Relaxed structures: F-43m GaSb(110) on R-3m KLaTe2(10-11)

6 cells of GaSb(110) on 4 of KLaTe2(10-11), with [1-10] along [01-1-1]; the film is strained by +1.1% and −3.9% in the plane and +1.0% along its normal. The learned potential PET-MAD placed the film on the substrate, for up to three pairs of terminations. DFT then relaxed up to 6 Å on each side of the interface, with the rest of the substrate held and the rest of the film rigid, and the same atoms of each slab alone.

The interface (66 Ga, 20 K, 20 La, 66 Sb and 40 Te atoms), relaxed in r2SCAN+rVV10:
212
Lattice="-2.3459 8.1995 0 -16.4211 -8.1995 0 0 0 57.6" pbc="T T F"
K -11.747 -3.114 7.109
K -4.71 5.086 7.109
Te -14.046 -0.75 7.866
Te -9.416 -0.806 7.891
Te -4.662 -0.75 7.866
Te -2.378 7.394 7.891
La -16.446 0.845 9.082
La -7.062 0.845 9.082
La -11.712 0.908 9.149
La -2.328 0.908 9.149
Te -16.4 -5.256 10.012
Te -11.755 -5.198 9.959
Te -9.363 2.943 10.012
Te -4.718 3.002 9.959
K -14.107 -2.717 10.892
K -9.348 -2.735 10.9
K -7.07 5.482 10.892
K -2.31 5.464 10.9
Te -16.415 -0.285 12.01
Te -11.741 -0.294 12.027
Te -7.032 -0.285 12.01
Te -2.357 -0.294 12.027
La -16.421 -6.449 12.979
La -14.075 1.751 12.979
La -9.383 1.751 12.979
La -4.692 1.751 12.979
Te -14.075 -4.47 14.021
Te -9.384 -4.47 14.021
Te -7.038 3.73 14.021
Te -2.346 3.73 14.021
K -16.421 -2.013 14.982
K -11.729 -2.013 14.982
K -7.038 -2.013 14.982
K -4.692 6.186 14.982
Te -16.421 -7.757 15.944
Te -14.075 0.443 15.944
Te -9.383 0.443 15.944
Te -4.692 0.443 15.944
La -14.075 -5.778 16.986
La -11.729 2.422 16.986
La -7.038 2.422 16.986
La -2.346 2.422 16.986
Te -16.421 -3.799 18.028
Te -11.729 -3.799 18.028
Te -9.383 4.401 18.028
Te -4.692 4.401 18.028
K -14.075 -1.342 18.99
K -9.384 -1.342 18.99
K -4.692 -1.342 18.99
K -2.346 6.857 18.99
Te -16.421 1.114 19.952
Te -11.729 1.114 19.952
Te -7.038 1.114 19.952
Te -2.346 1.114 19.952
La -16.421 -5.106 20.994
La -11.729 -5.106 20.994
La -9.383 3.093 20.994
La -4.692 3.093 20.994
Te -9.408 -3.094 21.864
Te -7.022 5.014 21.99
Te -2.365 5.082 22.073
Te -14.066 -3.16 22.226
K -6.954 -0.653 22.724
K -11.752 -0.745 22.918
K -16.493 -0.544 23.013
K -2.249 -0.523 23.029
Te -9.41 1.504 23.852
Te -14.104 1.789 23.965
Te -4.696 1.816 23.987
Te -16.378 -6.148 24.144
La -9.245 -4.528 24.629
La -7.271 3.613 24.924
La -2.442 3.894 25.085
La -13.996 -4.286 25.322
Te -7.105 -2.49 25.354
Te -5.157 5.754 25.728
Te -16.699 -2.151 25.965
Te -11.137 -2.934 26.442
K -5.196 -0.191 26.693
K -12.528 0.213 26.787
Sb -9.472 3.155 27.978
Sb -15.474 1.582 28.062
Sb -2.08 0.481 28.225
Sb -8.183 -0.835 28.259
Ga -9.18 -3.259 28.378
Sb -14.162 -2.5 28.358
Ga -16.281 -0.96 28.376
Sb -3.224 4.324 28.366
Ga -5.122 6.126 28.449
Ga -14.836 -4.902 28.998
Ga -9.95 0.849 29.091
Ga -4.01 2.004 29.099
Ga -14.066 1.95 30.381
Ga -8.146 3.349 30.376
Sb -7.059 5.747 30.367
Sb -10.62 -3.869 30.527
Ga -12.7 -2.281 30.55
Ga -6.863 -0.867 30.53
Sb -17.729 -1.123 30.586
Sb -11.988 0.26 30.597
Ga -1.045 0.491 30.643
Sb -6.073 1.632 30.615
Ga -2.097 4.609 30.713
Sb -16.542 -5.29 30.856
Sb -8.325 -1.14 32.734
Sb -15.317 1.615 32.722
Sb -9.468 3.007 32.695
Ga -5.772 5.974 32.699
Ga -9.223 -3.592 32.758
Sb -14.167 -2.455 32.752
Ga -16.254 -0.815 32.754
Sb -2.526 0.218 32.786
Ga -10.398 0.558 32.752
Ga -4.554 1.923 32.778
Sb -3.67 4.36 32.791
Ga -14.97 -4.912 32.894
Sb -16.548 -5.223 34.943
Sb -10.683 -3.857 34.943
Ga -12.747 -2.197 34.943
Sb -17.721 -1.124 34.943
Ga -6.882 -0.83 34.943
Sb -11.856 0.243 34.943
Ga -1.017 0.536 34.943
Sb -5.992 1.61 34.943
Ga -13.919 1.903 34.943
Ga -8.055 3.27 34.943
Ga -2.19 4.636 34.943
Sb -7.164 5.709 34.943
Ga -15.092 -4.93 37.124
Ga -9.228 -3.563 37.124
Sb -14.202 -2.49 37.124
Sb -8.337 -1.124 37.124
Ga -16.265 -0.83 37.124
Sb -2.473 0.243 37.124
Ga -10.401 0.536 37.124
Sb -15.375 1.61 37.124
Ga -4.536 1.903 37.124
Sb -9.51 2.976 37.124
Sb -3.646 4.343 37.124
Ga -5.709 6.003 37.124
Sb -16.548 -5.223 39.306
Sb -10.683 -3.857 39.306
Ga -12.747 -2.197 39.306
Sb -17.721 -1.124 39.306
Ga -6.882 -0.83 39.306
Sb -11.856 0.243 39.306
Ga -1.017 0.536 39.306
Sb -5.992 1.61 39.306
Ga -13.919 1.903 39.306
Ga -8.055 3.27 39.306
Ga -2.19 4.636 39.306
Sb -7.164 5.709 39.306
Ga -15.092 -4.93 41.488
Ga -9.228 -3.563 41.488
Sb -14.202 -2.49 41.488
Sb -8.337 -1.124 41.488
Ga -16.265 -0.83 41.488
Sb -2.473 0.243 41.488
Ga -10.401 0.536 41.488
Sb -15.375 1.61 41.488
Ga -4.536 1.903 41.488
Sb -9.51 2.976 41.488
Sb -3.646 4.343 41.488
Ga -5.709 6.003 41.488
Sb -16.548 -5.223 43.669
Sb -10.683 -3.857 43.669
Ga -12.747 -2.197 43.669
Sb -17.721 -1.124 43.669
Ga -6.882 -0.83 43.669
Sb -11.856 0.243 43.669
Ga -1.017 0.536 43.669
Sb -5.992 1.61 43.669
Ga -13.919 1.903 43.669
Ga -8.055 3.27 43.669
Ga -2.19 4.636 43.669
Sb -7.164 5.709 43.669
Ga -15.076 -4.937 45.831
Ga -9.211 -3.57 45.831
Ga -16.249 -0.837 45.831
Ga -10.384 0.53 45.831
Ga -4.519 1.896 45.831
Ga -5.692 5.996 45.831
Sb -14.177 -2.491 45.872
Sb -8.313 -1.124 45.872
Sb -2.448 0.242 45.872
Sb -15.35 1.609 45.872
Sb -9.486 2.975 45.872
Sb -3.621 4.342 45.872
Sb -16.557 -5.233 47.99
Sb -10.693 -3.866 47.99
Sb -17.73 -1.133 47.99
Sb -11.865 0.234 47.99
Sb -6.001 1.6 47.99
Sb -7.174 5.7 47.99
Ga -12.772 -2.213 48.13
Ga -6.907 -0.846 48.13
Ga -1.042 0.52 48.13
Ga -13.945 1.887 48.13
Ga -8.08 3.253 48.13
Ga -2.215 4.62 48.13
Ga -14.643 -4.802 49.709
Ga -8.779 -3.436 49.709
Ga -15.816 -0.703 49.709
Ga -9.951 0.664 49.709
Ga -4.087 2.031 49.709
Ga -5.26 6.13 49.709
Sb -13.991 -2.412 50.498
Sb -8.126 -1.045 50.498
Sb -2.262 0.321 50.498
Sb -15.164 1.688 50.498
Sb -9.299 3.055 50.498
Sb -3.435 4.421 50.498

The slab of R-3m KLaTe2(10-11) alone (20 K, 20 La and 40 Te atoms), relaxed in r2SCAN+rVV10:
80
Lattice="-2.3459 8.1995 0 -16.4211 -8.1995 0 0 0 33.6" pbc="T T F"
K -11.747 -3.114 6.915
K -4.71 5.086 6.915
Te -14.046 -0.75 7.672
Te -9.416 -0.806 7.697
Te -4.662 -0.75 7.672
Te -2.378 7.394 7.697
La -16.446 0.845 8.888
La -7.062 0.845 8.888
La -11.712 0.908 8.956
La -2.328 0.908 8.956
Te -16.4 -5.256 9.818
Te -11.755 -5.198 9.766
Te -9.363 2.943 9.818
Te -4.718 3.002 9.766
K -14.107 -2.717 10.699
K -9.348 -2.735 10.707
K -7.07 5.482 10.699
K -2.31 5.464 10.707
Te -16.415 -0.285 11.816
Te -11.741 -0.294 11.834
Te -7.032 -0.285 11.816
Te -2.357 -0.294 11.834
La -16.421 -6.449 12.785
La -14.075 1.751 12.785
La -9.383 1.751 12.785
La -4.692 1.751 12.785
Te -14.075 -4.47 13.827
Te -9.384 -4.47 13.827
Te -7.038 3.73 13.827
Te -2.346 3.73 13.827
K -16.421 -2.013 14.789
K -11.729 -2.013 14.789
K -7.038 -2.013 14.789
K -4.692 6.186 14.789
Te -16.421 -7.757 15.751
Te -14.075 0.443 15.751
Te -9.383 0.443 15.751
Te -4.692 0.443 15.751
La -14.075 -5.778 16.793
La -11.729 2.422 16.793
La -7.038 2.422 16.793
La -2.346 2.422 16.793
Te -16.421 -3.799 17.834
Te -11.729 -3.799 17.834
Te -9.383 4.401 17.834
Te -4.692 4.401 17.834
K -14.075 -1.342 18.796
K -9.384 -1.342 18.796
K -4.692 -1.342 18.796
K -2.346 6.857 18.796
Te -16.421 1.114 19.758
Te -11.729 1.114 19.758
Te -7.038 1.114 19.758
Te -2.346 1.114 19.758
La -16.421 -5.106 20.8
La -11.729 -5.106 20.8
La -9.383 3.093 20.8
La -4.692 3.093 20.8
Te -14.068 -3.057 21.752
Te -9.393 -3.065 21.758
Te -7.03 5.142 21.751
Te -2.355 5.135 21.758
K -16.461 -0.605 22.898
K -11.689 -0.621 22.913
K -7.078 -0.604 22.895
K -2.307 -0.622 22.912
Te -16.445 -6.309 23.787
Te -14.056 1.839 23.838
Te -4.674 1.839 23.838
Te -9.407 1.892 23.788
La -14.098 -4.251 24.639
La -7.06 3.951 24.639
La -9.364 -4.188 24.675
La -2.326 4.01 24.674
Te -11.753 -2.597 25.909
Te -16.402 -2.533 25.881
Te -7.018 -2.527 25.875
Te -4.715 5.602 25.911
K -14.055 -0.252 26.7
K -4.668 -0.248 26.699

The strained slab of F-43m GaSb(110) alone (66 Ga and 66 Sb atoms), relaxed in r2SCAN+rVV10:
132
Lattice="-2.3459 8.1995 0 -16.4211 -8.1995 0 0 0 35.84" pbc="T T F"
Sb -13.982 -2.387 6.718
Sb -8.118 -1.022 6.717
Sb -2.254 0.345 6.717
Sb -15.155 1.713 6.718
Sb -9.29 3.078 6.717
Sb -3.427 4.445 6.717
Ga -14.642 -4.778 7.503
Ga -8.777 -3.413 7.503
Ga -15.815 -0.678 7.503
Ga -9.95 0.687 7.503
Ga -4.087 2.054 7.503
Ga -5.26 6.154 7.503
Ga -12.771 -2.196 9.095
Ga -6.907 -0.829 9.094
Ga -1.042 0.537 9.094
Ga -13.944 1.903 9.095
Ga -8.08 3.27 9.094
Ga -2.215 4.637 9.094
Sb -16.553 -5.21 9.229
Sb -10.687 -3.844 9.229
Sb -17.726 -1.111 9.229
Sb -11.86 0.255 9.229
Sb -5.997 1.623 9.229
Sb -7.17 5.722 9.229
Sb -14.173 -2.473 11.347
Sb -8.308 -1.106 11.347
Sb -2.444 0.261 11.347
Sb -15.346 1.627 11.347
Sb -9.481 2.994 11.347
Sb -3.616 4.361 11.347
Ga -15.07 -4.92 11.401
Ga -9.205 -3.553 11.401
Ga -16.243 -0.819 11.401
Ga -10.378 0.547 11.401
Ga -4.514 1.914 11.4
Ga -5.686 6.014 11.401
Sb -16.542 -5.207 13.558
Sb -10.678 -3.84 13.558
Ga -12.741 -2.18 13.558
Sb -17.715 -1.107 13.558
Ga -6.876 -0.814 13.558
Sb -11.851 0.259 13.558
Ga -1.012 0.553 13.558
Sb -5.986 1.626 13.558
Ga -13.914 1.919 13.558
Ga -8.049 3.286 13.558
Ga -2.185 4.652 13.558
Sb -7.159 5.726 13.558
Ga -15.087 -4.914 15.739
Ga -9.222 -3.547 15.739
Sb -14.197 -2.474 15.739
Sb -8.332 -1.107 15.739
Ga -16.26 -0.814 15.739
Sb -2.467 0.259 15.739
Ga -10.395 0.553 15.739
Sb -15.369 1.626 15.739
Ga -4.53 1.919 15.739
Sb -9.505 2.992 15.739
Sb -3.64 4.359 15.739
Ga -5.703 6.019 15.739
Sb -16.542 -5.207 17.921
Sb -10.678 -3.84 17.921
Ga -12.741 -2.18 17.921
Sb -17.715 -1.107 17.921
Ga -6.876 -0.814 17.921
Sb -11.851 0.259 17.921
Ga -1.012 0.553 17.921
Sb -5.986 1.626 17.921
Ga -13.914 1.919 17.921
Ga -8.049 3.286 17.921
Ga -2.185 4.652 17.921
Sb -7.159 5.726 17.921
Ga -15.087 -4.914 20.103
Ga -9.222 -3.547 20.103
Sb -14.197 -2.474 20.103
Sb -8.332 -1.107 20.103
Ga -16.26 -0.814 20.103
Sb -2.467 0.259 20.103
Ga -10.395 0.553 20.103
Sb -15.369 1.626 20.103
Ga -4.53 1.919 20.103
Sb -9.505 2.992 20.103
Sb -3.64 4.359 20.103
Ga -5.703 6.019 20.103
Sb -16.542 -5.207 22.284
Sb -10.678 -3.84 22.284
Ga -12.741 -2.18 22.284
Sb -17.715 -1.107 22.284
Ga -6.876 -0.814 22.284
Sb -11.851 0.259 22.284
Ga -1.012 0.553 22.284
Sb -5.986 1.626 22.284
Ga -13.914 1.919 22.284
Ga -8.049 3.286 22.284
Ga -2.185 4.652 22.284
Sb -7.159 5.726 22.284
Ga -15.07 -4.92 24.447
Ga -9.205 -3.554 24.447
Ga -16.243 -0.82 24.447
Ga -10.378 0.546 24.447
Ga -4.514 1.913 24.447
Ga -5.687 6.013 24.447
Sb -14.172 -2.475 24.487
Sb -8.307 -1.108 24.487
Sb -2.442 0.259 24.487
Sb -15.345 1.625 24.487
Sb -9.48 2.992 24.487
Sb -3.615 4.358 24.487
Sb -16.552 -5.216 26.605
Sb -10.687 -3.85 26.605
Sb -17.724 -1.116 26.605
Sb -11.86 0.25 26.605
Sb -5.995 1.617 26.605
Sb -7.168 5.717 26.605
Ga -12.766 -2.197 26.745
Ga -6.901 -0.83 26.745
Ga -1.037 0.537 26.745
Ga -13.939 1.903 26.745
Ga -8.074 3.27 26.745
Ga -2.21 4.636 26.745
Ga -14.638 -4.786 28.324
Ga -8.773 -3.419 28.324
Ga -15.811 -0.686 28.324
Ga -9.946 0.68 28.324
Ga -4.081 2.047 28.324
Ga -5.254 6.147 28.324
Sb -13.985 -2.395 29.113
Sb -8.121 -1.029 29.113
Sb -2.256 0.338 29.113
Sb -15.158 1.704 29.113
Sb -9.294 3.071 29.113
Sb -3.429 4.438 29.113
